Relaxed crystal structures

Zr2Fe3Al (P63/mmc), relaxed in r2SCAN:
{"group": "P6_3/mmc", "cell": {"a": 5.054, "c": 8.292}, "sites": [["Zr", "4f", "1/3", "2/3", 0.0637], ["Fe", "6h", 0.8288, 0.6576, 0.25], ["Al", "2a", 0, 0, 0]]}

ZrMn2 (P63/mmc), relaxed in r2SCAN:
{"group": "P6_3/mmc", "cell": {"a": 5.241, "c": 8.384}, "sites": [["Zr", "4f", "1/3", "2/3", 0.069], ["Mn", "6h", 0.8294, 0.6588, 0.25], ["Mn", "2a", 0, 0, 0]]}

Zr2Fe3Au (P63/mmc), relaxed in r2SCAN:
{"group": "P6_3/mmc", "cell": {"a": 5.104, "c": 8.488}, "sites": [["Zr", "4f", "1/3", "2/3", 0.064], ["Fe", "6h", 0.8246, 0.6492, 0.25], ["Au", "2a", 0, 0, 0]]}

Zr2Fe3Be (P63/mmc), relaxed in r2SCAN:
{"group": "P6_3/mmc", "cell": {"a": 4.944, "c": 8.013}, "sites": [["Zr", "4f", "1/3", "2/3", 0.0598], ["Fe", "6h", 0.8342, 0.6684, 0.25], ["Be", "2a", 0, 0, 0]]}

ZrTi2Fe3 (P63/mmc), relaxed in r2SCAN:
{"group": "P6_3/mmc", "cell": {"a": 5.068, "c": 8.2}, "sites": [["Ti", "4f", "1/3", "2/3", 0.0693], ["Fe", "6h", 0.8213, 0.6426, 0.25], ["Zr", "2a", 0, 0, 0]]}

Zr2FeB3 (P63/mmc), relaxed in r2SCAN:
{"group": "P6_3/mmc", "cell": {"a": 3.439, "c": 15.207}, "sites": [["Zr", "4f", "1/3", "2/3", 0.1238], ["B", "6h", 0.8332, 0.6664, 0.25], ["Fe", "2a", 0, 0, 0]]}

Zr2FeH3 (P63/mmc), relaxed in r2SCAN:
{"group": "P6_3/mmc", "cell": {"a": 3.493, "c": 13.045}, "sites": [["Zr", "4f", "1/3", "2/3", 0.1408], ["H", "6h", 0.8345, 0.669, 0.25], ["Fe", "2a", 0, 0, 0]]}

Zr2VFe3 (P63/mmc), relaxed in r2SCAN:
{"group": "P6_3/mmc", "cell": {"a": 5.091, "c": 8.216}, "sites": [["Zr", "4f", "1/3", "2/3", 0.0624], ["Fe", "6h", 0.8299, 0.6598, 0.25], ["V", "2a", 0, 0, 0]]}

Zr2Fe3Zn (P63/mmc), relaxed in r2SCAN:
{"group": "P6_3/mmc", "cell": {"a": 5.023, "c": 8.278}, "sites": [["Zr", "4f", "1/3", "2/3", 0.0619], ["Fe", "6h", 0.8299, 0.6598, 0.25], ["Zn", "2a", 0, 0, 0]]}
